Relaxed surfaces of Ba3GeO (Pnma)

Miller indices refer to the conventional cell with roughly a = 7.6 Å, b = 10.7 Å, c = 7.5 Å. A slab's termination, or an adsorbate's site, needn't be the most stable one. Unless it was free, the lattice is the bulk crystal's, which may come from another functional.

A (201) slab (48 Ba, 16 Ge and 16 O atoms), relaxed in r2SCAN+rVV10:
80
Lattice="10.7 0 0 0 16.9246 0 0 0 29.3331" pbc="T T F"
Ba 7.716 0.417 7.632
O 5.862 1.485 8.333
Ge 7.981 10.306 8.575
Ba 7.918 7.038 8.769
Ba 10.304 12.933 8.829
Ba 5.692 12.898 8.878
Ba 5.699 3.792 9.096
Ba 10.535 4.217 9.213
O 5.494 6.642 9.741
O 10.531 6.622 9.701
Ba 2.869 6.448 9.95
Ba 0.017 9.241 10.023
Ge 2.503 14.771 10.042
Ge 8.002 15.049 9.976
Ba 4.675 0.311 10.116
Ba 0.394 0.298 10.253
Ba 5.384 9.257 10.304
Ge 2.656 3.344 11.065
O 10.666 11.685 11.252
O 5.361 11.759 11.303
Ge 8.159 3.539 11.447
Ba 2.661 11.945 11.386
Ba 8.041 11.459 11.676
Ba 5.969 6.07 12.23
Ba 10.242 6.267 12.292
Ba 7.954 0.347 12.447
Ba 5.609 14.213 12.441
Ba 10.428 14.163 12.414
Ge 2.704 8.385 12.665
O 0.006 16.885 12.822
O 5.308 16.904 12.933
Ba 2.678 16.367 13.206
Ge 7.992 8.519 13.287
Ba 0.376 2.608 13.433
Ba 4.926 2.575 13.401
Ba 0.367 10.503 13.769
Ba 4.961 10.57 13.864
Ba 2.711 5.581 14.398
Ge 2.646 13.261 14.532
O 0.025 5.037 14.676
O 5.375 4.97 14.658
Ge 7.996 13.671 14.802
Ba 8.061 4.425 14.935
Ba 10.311 16.361 15.47
Ba 5.717 16.428 15.564
Ba 5.726 7.399 15.9
Ba 10.276 7.431 15.932
Ge 2.642 1.488 16.047
Ba 8.028 10.565 16.127
O 10.658 10.028 16.4
O 5.356 10.046 16.511
Ge 8.054 1.622 16.668
Ba 2.604 9.66 16.886
Ba 0.259 12.718 16.892
Ba 5.078 12.768 16.919
Ba 4.892 3.739 17.041
Ba 0.619 3.936 17.103
Ba 2.691 15.472 17.657
Ge 2.809 6.468 17.886
Ba 8.011 14.986 17.947
O 0.011 15.172 18.03
O 5.316 15.246 18.082
Ge 8.006 6.662 18.268
Ba 0.034 0.749 19.029
Ba 5.744 9.709 19.08
Ba 10.025 9.695 19.217
Ba 5.367 0.766 19.31
Ge 7.853 12.16 19.291
Ba 8.219 3.559 19.383
Ge 2.652 11.882 19.357
O 0.144 3.365 19.593
O 5.181 3.385 19.633
Ba 5.185 5.789 20.12
Ba 0.349 6.215 20.237
Ba 0.342 14.033 20.455
Ba 4.954 13.998 20.504
Ba 2.568 2.969 20.565
Ge 2.631 16.625 20.758
O 0.512 8.522 21
Ba 2.366 9.589 21.701

A (201) slab (72 Ba, 24 Ge and 24 O atoms), relaxed in r2SCAN+rVV10:
120
Lattice="10.7 0 0 0 16.9246 0 0 0 36.0656" pbc="T T F"
Ba 7.748 0.493 7.727
O 5.831 1.49 8.357
Ge 8.005 10.267 8.522
Ba 10.326 12.921 8.827
Ba 7.948 6.99 8.906
Ba 5.7 12.932 8.853
Ba 5.613 3.793 9.09
Ba 10.584 4.172 9.199
O 10.626 6.589 9.723
O 5.478 6.678 9.729
Ba 0.085 9.233 9.941
Ba 2.802 6.435 10.005
Ba 5.229 9.29 9.977
Ge 2.527 14.726 10.028
Ge 8.019 15.038 9.985
Ba 4.664 0.286 10.148
Ba 0.424 0.218 10.269
Ge 2.655 3.309 11.073
O 10.668 11.644 11.219
O 5.361 11.712 11.212
Ge 8.143 3.542 11.36
Ba 2.66 11.944 11.437
Ba 8.027 11.329 11.586
Ba 5.886 6.111 12.211
Ba 10.286 6.217 12.296
Ba 10.366 14.123 12.44
Ba 5.662 14.174 12.429
Ba 7.961 0.363 12.459
Ge 2.699 8.329 12.729
O 0.009 16.822 12.832
O 5.318 16.836 12.938
Ge 8.026 8.437 13.288
Ba 2.675 16.301 13.286
Ba 0.385 2.528 13.425
Ba 4.922 2.51 13.438
Ba 0.32 10.455 13.72
Ba 5.043 10.496 13.727
Ba 2.694 5.493 14.475
Ge 2.666 13.23 14.581
O 0.005 4.941 14.685
O 5.362 4.925 14.669
Ba 8.034 4.403 14.811
Ge 8.004 13.578 14.866
Ba 5.78 16.293 15.58
Ba 10.245 16.29 15.552
Ba 5.757 7.374 15.839
Ba 10.299 7.366 15.899
Ge 2.674 1.545 16.098
Ba 8.026 10.499 16.101
O 5.355 10.034 16.346
O 10.695 10.03 16.353
Ge 8.022 1.62 16.55
Ba 2.679 9.642 16.671
Ba 0.352 12.708 16.867
Ba 4.98 12.707 16.885
Ba 4.963 3.77 17.049
Ba 0.407 3.782 17.057
Ge 2.668 6.528 17.837
Ba 2.664 15.638 17.821
O 10.687 15.142 18.009
O 5.337 15.125 18.057
Ge 8.018 6.814 18.228
Ba 8.014 14.629 18.245
Ba 5.757 9.56 19.009
Ba 10.313 9.572 19.016
Ba 5.702 0.634 19.198
Ba 10.33 0.635 19.18
Ba 8.029 3.7 19.395
Ge 2.672 11.722 19.515
O 0.005 3.308 19.719
O 5.346 3.312 19.712
Ba 2.676 2.843 19.965
Ge 8.024 11.797 19.967
Ba 0.407 5.968 20.226
Ba 4.949 5.976 20.167
Ba 0.43 13.973 20.485
Ba 4.895 13.977 20.514
Ge 2.654 16.689 21.2
Ba 2.684 8.939 21.255
O 0.012 8.418 21.397
O 5.355 8.401 21.381
Ge 8.016 0.112 21.485
Ba 8.044 7.849 21.59
Ba 10.393 2.846 22.339
Ba 5.67 2.887 22.346
Ba 5.735 10.814 22.641
Ba 10.272 10.833 22.628
Ge 2.676 4.905 22.777
Ba 8.025 13.966 22.78
O 10.668 13.431 23.127
O 5.359 13.445 23.234
Ge 8.049 5.013 23.337
Ba 2.611 12.979 23.606
Ba 0.312 16.093 23.637
Ba 5.016 16.144 23.626
Ba 4.936 7.125 23.77
Ba 0.536 7.231 23.854
Ba 2.677 2.014 24.48
Ba 8.01 1.398 24.629
Ge 2.793 9.8 24.705
O 5.318 1.698 24.847
O 0.011 1.63 24.854
Ge 8.005 10.033 24.992
Ba 5.774 13.124 25.797
Ba 10.014 13.056 25.918
Ge 7.877 15.54 26.037
Ba 5.435 4.109 26.125
Ba 10.579 4.052 26.089
Ba 8.152 6.907 26.06
Ge 2.669 15.229 26.081
O 0.128 6.664 26.336
O 5.276 6.753 26.343
Ba 5.234 9.17 26.867
Ba 0.263 9.549 26.976
Ba 0.35 0.41 27.213
Ba 4.976 0.422 27.238
Ba 2.598 6.352 27.16
Ge 2.655 3.075 27.543
O 0.481 11.852 27.709
Ba 2.398 12.849 28.338

A (140) slab (60 Ba, 20 Ge and 20 O atoms), relaxed in r2SCAN+rVV10 with the first 40 atoms held:
100
Lattice="7.5135 0 0 0 32.1629 0 0 0 27.8116" pbc="T T F"
Ba 2.133 10.363 11.684
Ge 0.073 4.27 11.94
Ba 5.89 26.916 11.85
O 3.757 12.522 12.014
Ba 3.206 20.457 11.977
O 3.757 28.603 12.014
Ba 4.307 4.586 12.051
Ge 7.441 20.773 12.088
Ba 1.624 30.291 12.177
Ba 5.381 14.681 12.344
Ba 1.624 13.938 12.945
Ba 5.381 30.491 13.112
Ge 3.684 7.846 13.201
Ba 0.55 24.033 13.238
O 0 0.016 13.275
Ba 6.963 8.162 13.312
O 0 16.097 13.275
Ge 3.829 24.349 13.349
Ba 2.133 1.703 13.439
Ba 5.89 18.256 13.605
Ba 2.133 17.514 14.207
Ba 5.89 1.904 14.373
O 3.757 3.591 14.536
Ge 0.073 11.421 14.462
O 3.757 19.673 14.536
Ba 3.206 27.608 14.499
Ba 4.307 11.737 14.574
Ge 7.441 27.924 14.611
Ba 1.624 5.279 14.7
Ba 5.381 21.832 14.866
Ba 1.624 21.089 15.468
Ba 5.381 5.479 15.634
Ge 3.684 14.997 15.723
O 0 7.167 15.798
Ba 6.963 15.313 15.835
O 0 23.248 15.798
Ba 0.55 31.183 15.761
Ge 3.829 31.499 15.872
Ba 2.133 8.854 15.961
Ba 5.89 25.407 16.128
Ba 1.102 31.952 7.9
Ba 6.261 16.056 7.994
Ba 0.288 10.364 8.264
Ba 7.258 26.425 8.263
Ba 2.268 19.263 8.4
O 7.427 1.785 8.536
Ba 5.374 3.255 8.546
O 0.114 17.967 8.601
Ge 3.616 9.866 8.824
Ge 3.985 25.856 8.789
Ba 1.75 3.426 9.304
Ba 3.352 13.198 9.373
Ba 5.925 19.771 9.361
Ba 1.996 23.214 9.393
Ba 4.142 29.353 9.406
O 3.857 5.167 9.604
Ba 5.459 7.308 9.605
O 3.598 21.224 9.565
Ge 7.419 29.403 9.689
Ge 7.502 13.484 9.791
Ba 1.879 7.036 10.276
Ba 5.532 23.392 10.445
Ge 3.417 0.797 10.48
O 7.489 8.944 10.535
Ge 4.099 17.225 10.619
O 0.078 25.027 10.574
Ba 6.771 0.807 10.839
Ba 0.77 16.794 10.802
Ba 2.098 26.667 11.146
Ba 5.8 10.962 11.216
Ba 2.044 24.808 16.596
Ba 5.855 9.103 16.666
Ba 3.014 2.8 16.973
Ba 4.527 18.976 17.01
O 3.834 10.742 17.238
Ge 0.343 18.545 17.193
Ge 7.174 2.81 17.331
O 3.732 26.825 17.277
Ba 1.775 12.377 17.366
Ba 5.635 28.734 17.536
Ge 3.745 22.285 18.02
Ge 3.663 6.367 18.123
O 7.355 14.546 18.246
Ba 1.702 28.462 18.207
O 0.1 30.603 18.207
Ba 0.385 6.417 18.406
Ba 5.752 12.556 18.419
Ba 7.109 22.572 18.439
Ba 5.507 0.181 18.508
Ba 2.168 15.999 18.451
Ge 0.228 9.914 19.023
Ge 7.372 25.904 18.987
O 3.871 17.803 19.211
Ba 1.617 0.351 19.266
O 3.67 1.821 19.275
Ba 6.025 16.507 19.411
Ba 3.501 9.344 19.548
Ba 4.045 25.406 19.547
Ba 2.504 19.714 19.818
Ba 4.858 3.818 19.912

A (201) slab (48 Ba, 16 Ge and 16 O atoms), relaxed in r2SCAN+rVV10 with the first 32 atoms held:
80
Lattice="10.7 0 0 0 16.8318 0 0 0 29.3208" pbc="T T F"
Ba 0.407 0.421 12.388
Ba 4.943 0.421 12.388
Ba 0.407 9.291 12.617
Ba 4.943 9.291 12.617
Ba 2.675 6.205 12.778
Ge 8.025 15.097 12.893
O 0 6.646 13.125
O 5.35 6.646 13.125
Ge 2.675 15.026 13.358
Ba 8.025 7.087 13.473
Ba 5.757 4 13.634
Ba 10.293 4 13.634
Ba 5.757 12.87 13.863
Ba 10.293 12.87 13.863
Ba 8.025 1.042 14.67
Ge 8.025 10.165 14.651
O 0 1.584 14.818
O 5.35 1.584 14.818
Ba 2.675 2.125 14.966
Ge 2.675 9.834 14.984
Ba 0.407 7.129 15.773
Ba 4.943 7.129 15.773
Ba 0.407 15.999 16.002
Ba 4.943 15.999 16.002
Ba 2.675 12.913 16.163
Ge 8.025 4.973 16.278
O 0 13.354 16.51
O 5.35 13.354 16.51
Ge 2.675 4.902 16.742
Ba 8.025 13.795 16.858
Ba 5.757 10.708 17.019
Ba 10.293 10.708 17.019
Ba 8.025 5.33 8.006
Ba 2.675 5.594 8.189
O 0.033 4.939 8.367
O 5.317 4.939 8.367
Ge 2.675 13.116 8.663
Ba 0.418 10.438 8.93
Ba 4.932 10.438 8.93
Ba 2.675 16.383 9.202
Ba 0.161 2.66 9.304
Ba 5.189 2.66 9.304
Ge 8.025 8.46 9.819
O 0.057 16.7 9.899
O 5.293 16.7 9.899
Ba 8.025 0.143 10.121
Ba 5.494 14.115 10.098
Ba 10.555 14.115 10.098
Ge 2.675 8.334 10.155
Ba 5.61 6.359 10.446
Ba 10.44 6.359 10.446
Ge 8.025 3.32 11.17
Ba 8.025 11.229 11.424
O 0.001 11.681 11.352
O 5.349 11.681 11.352
Ge 2.675 3.134 11.49
Ba 2.675 12.112 11.701
Ba 5.788 2.794 17.192
Ba 10.262 2.794 17.192
Ba 8.025 7.908 17.903
Ge 8.025 0.154 18.081
Ba 2.675 8.649 18.148
O 5.353 8.23 18.294
O 10.697 8.23 18.294
Ge 2.675 16.764 18.437
Ba 0.346 13.641 19.233
Ba 5.004 13.641 19.233
Ge 8.025 11.543 19.324
Ge 2.675 11.492 19.448
Ba 2.675 3.075 19.49
Ba 0.097 5.889 19.502
Ba 5.253 5.889 19.502
O 5.442 3.114 19.779
O 10.608 3.114 19.779
Ba 5.563 0.695 20.25
Ba 10.486 0.695 20.25
Ba 8.025 3.655 20.498
Ba 5.761 9.548 20.663
Ba 10.289 9.548 20.663
Ge 8.025 6.864 20.964

A (311) slab (60 Ba, 20 Ge and 20 O atoms), relaxed in r2SCAN+rVV10 with the first 38 atoms held:
100
Lattice="13.0745 0 0 0.1212 19.9445 0 0 0 28.037" pbc="T T F"
Ge 6.67 9.773 11.954
Ba 12.849 10.287 12.044
Ge 13.184 19.856 11.999
Ba 12.535 6.468 12.133
Ba 11.637 16.392 12.113
O 8.757 1.363 12.354
O 2.28 11.335 12.354
Ba 5.998 6.278 12.595
Ba 5.1 16.202 12.576
Ge 4.45 2.815 12.709
Ba 4.785 12.383 12.664
Ge 10.965 12.897 12.755
Ba 10.63 3.244 13.006
Ba 3.173 8.879 13.124
O 0.061 4.206 13.523
O 6.658 14.179 13.523
Ba 3.607 19.669 13.46
Ba 9.71 8.689 13.586
Ba 10.144 19.479 13.922
Ba 2.566 5.169 14.04
Ge 8.745 5.598 14.337
Ge 2.352 15.461 14.291
Ba 8.531 15.975 14.382
Ba 7.198 2.135 14.451
Ba 8.217 12.155 14.47
O 4.439 7.05 14.692
O 11.037 17.022 14.692
Ba 0.661 1.945 14.913
Ba 1.68 11.965 14.933
Ge 0.133 8.502 15.047
Ba 0.468 18.07 15.002
Ge 6.647 18.584 15.092
Ba 6.312 8.931 15.344
Ba 11.929 14.566 15.461
Ba 12.243 5.412 15.798
O 8.817 9.894 15.861
Ba 5.392 14.376 15.924
O 2.341 19.866 15.861
Ba 0.541 4.285 7.952
Ba 6.684 12.567 7.989
Ba 1.575 14.423 8.042
Ba 12.612 8.435 8.766
Ge 13.016 11.636 8.945
O 2.204 3.004 9.105
O 8.72 12.897 9.099
Ba 10.977 14.216 9.134
Ba 5.793 17.28 9.075
Ba 5.662 7.937 9.316
Ba 3.25 0.775 9.726
Ba 4.098 4.541 9.785
Ba 2.936 10.796 9.796
Ge 4.388 14.283 9.767
Ge 10.987 4.048 9.851
O 0.272 15.45 9.946
O 6.642 5.768 10.136
Ba 10.367 0.42 10.198
Ba 9.19 6.745 10.153
Ba 9.617 10.767 10.183
Ge 2.307 7.222 10.359
Ba 7.682 3.36 10.632
Ba 1.927 17.277 10.725
Ge 8.735 17.235 10.846
O 11.094 8.434 10.937
O 4.425 18.457 10.958
Ba 7.92 14.088 11.228
Ba 0.847 2.962 11.351
Ba 1.156 13.664 11.631
Ba 6.864 19.634 11.858
Ba 5.689 5.203 16.243
Ba 11.238 10.936 16.159
Ge 10.955 1.366 16.744
Ba 2.905 7.767 16.714
Ge 4.31 11.223 16.705
Ba 4.183 1.79 16.761
O 6.591 2.76 16.842
Ba 3.814 17.706 16.812
O 0.131 12.652 17.094
Ge 8.988 14.052 17.191
Ba 8.863 3.959 17.408
Ge 2.092 4.294 17.366
Ba 10.307 17.482 17.449
Ba 9.493 7.662 17.545
Ba 7.677 0.195 17.905
O 4.636 15.648 17.918
Ba 2.444 14.377 18.006
Ge 0.397 16.776 18.099
O 11.169 5.539 18.192
Ba 7.995 11.016 18.205
Ba 0.876 19.91 18.173
Ba 1.071 10.588 18.303
Ge 6.271 7.39 18.511
O 8.275 17.997 18.784
Ba 12.345 3.554 18.989
Ba 6.934 16.055 19.043
Ba 11.654 13.524 19.055
O 2.373 8.134 19.28
Ge 11.122 10.083 19.291
Ba 12.872 7.315 19.361
Ba 4.388 9.625 19.667
Ba 3.575 5.92 19.848

A (212) slab (48 Ba, 16 Ge and 16 O atoms), relaxed in r2SCAN+rVV10 with the first 33 atoms held:
80
Lattice="10.6748 0 0 5.2884 22.0554 0 0 0 26.5077" pbc="T T F"
Ba 5.36 20.427 11.378
Ge 5.596 11.66 11.684
Ge 10.831 11.635 11.784
Ba 7.613 0.583 11.884
Ba 5.412 3.735 11.981
Ba 8.412 13.888 12.125
O 2.742 3.254 12.228
O 8.079 3.254 12.228
Ba 13.036 14.675 12.332
Ba 10.747 2.772 12.476
Ba 8.546 5.925 12.573
Ge 10.616 16.927 12.673
Ge 5.176 16.902 12.773
Ba 5.412 8.136 13.079
Ba 2.434 5.736 13.331
Ba 13.036 19.076 13.429
O 2.742 8.445 13.523
O 8.079 8.445 13.523
Ba 8.412 19.869 13.617
Ba 3.05 11.154 13.715
Ba 10.747 8.753 13.968
Ge 5.596 22.042 14.273
Ge 10.831 22.017 14.373
Ba 7.613 10.965 14.473
Ba 5.412 14.117 14.57
Ba 3.123 2.214 14.715
O 8.079 13.636 14.818
O 13.417 13.636 14.818
Ba 7.747 3.002 14.921
Ba 10.747 13.154 15.065
Ba 8.546 16.307 15.162
Ge 5.328 5.254 15.262
Ge 10.563 5.229 15.363
Ba 10.989 9.27 8.039
Ba 7.867 7.179 8.182
Ba 13.595 21.512 8.384
O 8.179 9.629 8.506
Ba 8.212 12.217 8.641
Ba 5.106 9.638 8.721
O 2.6 9.877 8.74
Ba 10.643 15.273 9.353
Ge 5.694 1.28 9.466
Ba 8.27 3.532 9.536
Ba 2.374 4.162 9.542
Ba 13.085 12.272 9.47
Ge 10.622 1.271 9.635
O 8.093 14.73 9.733
O 13.29 14.982 9.82
Ge 10.542 6.492 10.025
Ba 5.41 14.589 9.964
Ba 13.639 17.579 10.045
Ge 5.386 6.597 10.2
Ba 10.56 20.05 10.261
Ba 7.805 17.467 10.748
O 13.316 20.124 10.657
Ba 2.373 8.483 10.897
Ba 2.905 0.717 11.034
Ba 8.389 9.456 11.114
O 8.082 20.026 11.15
Ba 5.394 18.524 15.815
O 13.333 18.806 15.896
Ba 13.253 16.143 16.025
Ba 7.873 7.547 16.208
Ba 2.969 8.39 16.263
Ba 13.641 21.445 16.259
Ge 5.226 10.591 16.351
O 8.131 18.907 16.456
Ge 10.684 10.403 16.587
Ba 10.883 18.892 16.793
Ba 7.88 21.467 16.96
O 8.098 1.769 17.141
Ba 10.52 2.437 17.23
O 2.87 2.246 17.257
Ba 2.824 4.682 17.41
Ba 13.69 12.734 17.41
Ge 5.594 15.589 17.424
Ba 7.893 13.085 17.504
Ge 10.442 15.57 17.577
Ba 5.678 1.999 17.658
Ba 7.882 17.394 18.691

A (301) slab (60 Ba, 20 Ge and 20 O atoms), relaxed in r2SCAN+rVV10 with the first 40 atoms held:
100
Lattice="10.7 0 0 0 23.7817 0 0 0 28.6317" pbc="T T F"
Ba 5.757 15.257 12.185
Ba 10.293 15.257 12.185
Ge 8.025 9.475 12.268
Ge 8.025 21.504 12.314
Ge 2.675 9.471 12.738
Ge 2.675 21.224 12.691
Ba 0.407 3.689 12.821
Ba 4.943 3.689 12.821
Ba 2.675 0.657 13.419
Ba 5.757 7.409 13.545
Ba 10.293 7.409 13.545
Ba 8.025 12.477 13.631
O 0 1.143 13.701
O 5.35 1.143 13.701
O 0 13.034 13.701
O 5.35 13.034 13.701
Ba 2.675 13.591 13.77
Ba 0.407 18.658 13.856
Ba 4.943 18.658 13.856
Ba 8.025 1.629 13.982
Ba 5.757 22.378 14.58
Ba 10.293 22.378 14.58
Ge 8.025 4.844 14.71
Ge 8.025 16.597 14.664
Ge 2.675 4.563 15.087
Ge 2.675 16.592 15.133
Ba 0.407 10.81 15.216
Ba 4.943 10.81 15.216
Ba 2.675 7.778 15.815
Ba 5.757 14.531 15.94
Ba 10.293 14.531 15.94
Ba 8.025 19.598 16.027
O 0 8.264 16.096
O 5.35 8.264 16.096
O 0 20.155 16.096
O 5.35 20.155 16.096
Ba 2.675 20.712 16.166
Ba 0.407 1.998 16.252
Ba 4.943 1.998 16.252
Ba 8.025 8.75 16.378
Ge 2.675 6.992 8.368
Ba 2.675 10.368 8.429
Ba 0.089 13.372 8.365
Ba 5.261 13.372 8.365
Ba 8.025 22.896 8.837
Ba 2.675 23.23 8.938
Ba 0.4 4.336 8.982
Ba 4.95 4.336 8.982
O 0.095 10.913 8.996
O 5.255 10.913 8.996
Ba 8.025 10.784 9.192
O 0.063 22.589 9.252
O 5.287 22.589 9.252
Ba 5.392 8.153 9.716
Ba 10.658 8.153 9.716
Ge 8.025 2.506 10.104
Ge 8.025 13.791 10.23
Ge 2.675 13.955 10.364
Ge 2.675 2.455 10.493
Ba 0.186 20.478 10.527
Ba 5.164 20.478 10.527
Ba 2.675 17.277 10.962
Ba 5.627 0.507 11.097
Ba 10.423 0.507 11.097
O 0.001 5.926 11.197
O 5.349 5.926 11.197
Ba 8.025 5.456 11.354
Ba 2.675 6.311 11.536
Ba 0.372 11.508 11.527
Ba 4.978 11.508 11.527
O 0.049 17.79 11.494
O 5.301 17.79 11.494
Ba 8.025 18.091 11.488
Ba 5.634 5.655 16.851
Ba 10.416 5.655 16.851
Ge 8.025 23.708 16.884
Ge 2.675 23.692 17.141
Ge 8.025 12.05 17.216
Ge 2.675 11.87 17.566
Ba 0.17 17.99 17.713
Ba 5.18 17.99 17.713
Ba 2.675 15.179 18.138
Ba 8.025 2.959 18.402
O 5.432 15.276 18.424
O 10.618 15.276 18.424
Ba 5.789 21.85 18.39
Ba 10.261 21.85 18.39
Ba 2.675 3.442 18.539
O 5.41 3.668 18.527
O 10.64 3.668 18.527
Ba 0.347 8.959 18.692
Ba 5.003 8.959 18.692
Ba 8.025 15.934 19.044
Ge 8.025 6.772 19.13
Ge 8.025 19.167 19.114
Ge 2.675 6.7 19.188
Ba 5.567 12.958 19.278
Ba 10.483 12.958 19.278
Ba 5.461 5.197 20.494
Ba 10.588 5.197 20.494

A (312) slab (60 Ba, 20 Ge and 20 O atoms), relaxed in r2SCAN+rVV10 with the first 38 atoms held:
100
Lattice="15.1142 0 0 3.6994 19.5988 0 0 0 26.8346" pbc="T T F"
Ba 4.111 1.327 11.453
Ba 15.375 1.843 11.481
Ba 7.93 1.909 11.663
Ge 16.931 11.289 11.652
Ba 5.131 11.337 11.888
Ge 9.598 11.419 12.016
Ba 13.192 11.826 12.016
Ba 11.666 1.131 12.138
O 5.706 3.324 12.388
O 13.263 3.324 12.388
Ba 14.861 5.516 12.638
Ba 17.034 14.42 12.76
Ge 5.514 14.827 12.761
Ba 9.981 14.908 12.889
Ba 3.483 4.738 13.113
Ge 13.295 14.957 13.125
Ba 11.152 4.804 13.295
Ba 7.302 5.32 13.324
O 1.919 6.959 13.417
O 9.476 6.959 13.417
Ba 11.65 8.599 13.511
Ba 7.8 9.115 13.539
Ba 15.469 9.18 13.721
Ge 9.356 18.56 13.71
Ba 12.67 18.609 13.946
Ge 17.137 18.691 14.074
Ba 5.617 19.097 14.074
Ba 4.091 8.402 14.196
O 5.688 10.595 14.446
O 13.246 10.595 14.446
Ba 7.286 12.788 14.696
Ba 5.76 2.093 14.818
Ge 9.354 2.499 14.819
Ba 13.821 2.581 14.947
Ge 2.021 2.63 15.182
Ba 11.022 12.01 15.171
Ba 3.577 12.075 15.353
Ba 14.841 12.591 15.382
Ba 16.669 17.098 7.852
Ba 15.799 6.373 8.081
Ge 13.469 16.557 8.353
O 1.733 8.498 8.552
Ba 9.97 0.482 8.709
Ba 3.636 10.12 8.67
O 9.373 8.787 8.803
Ba 7.295 9.763 8.983
Ba 11.279 10.112 9.169
Ba 14.959 10.055 9.216
Ba 11.422 14.124 9.197
Ba 15.139 13.859 9.289
Ge 13.144 0.289 9.436
O 5.555 11.973 9.476
O 13.179 12.221 9.47
Ba 3.953 14.012 9.598
Ba 12.761 3.898 9.749
Ba 5.629 4.71 9.864
Ge 9.602 3.812 10.057
O 17.079 15.725 10.077
Ge 2.149 4.265 10.175
Ba 7.716 13.491 10.219
Ba 9.574 7.019 10.5
O 9.449 15.526 10.486
Ba 11.177 17.638 10.474
Ge 13.282 7.615 10.608
Ba 2.435 7.601 10.947
Ge 5.72 7.784 11.081
Ba 7.388 17.165 11.21
Ba 14.92 17.227 11.183
Ba 3.614 17.707 11.155
O 13.134 19.282 11.26
O 5.782 19.287 11.61
O 16.871 14.29 15.233
O 9.496 14.198 15.599
Ba 7.74 16.237 15.642
Ba 15.261 16.366 15.628
Ge 13.188 6.232 15.689
Ba 3.908 15.864 15.698
Ge 5.768 6.045 16.106
Ba 1.443 6.404 16.055
Ba 9.515 6.82 16.13
Ba 11.479 15.825 16.351
O 13.121 17.977 16.414
Ge 16.745 9.742 16.483
Ge 9.318 9.945 16.634
Ba 11.191 0.485 16.674
O 5.635 17.88 16.814
Ba 13.286 9.268 16.948
Ba 6.118 9.843 17.119
Ba 0.067 0.208 17.288
O 13.232 1.892 17.341
Ba 7.672 19.554 17.347
O 5.808 1.994 17.431
Ge 5.802 13.656 17.405
Ba 7.741 3.603 17.555
Ba 3.997 3.778 17.681
Ba 11.346 19.276 17.756
Ba 8.952 13.384 18.12
Ba 12.789 4.061 18.21
Ge 9.222 16.929 18.478
Ba 6.016 16.457 18.994
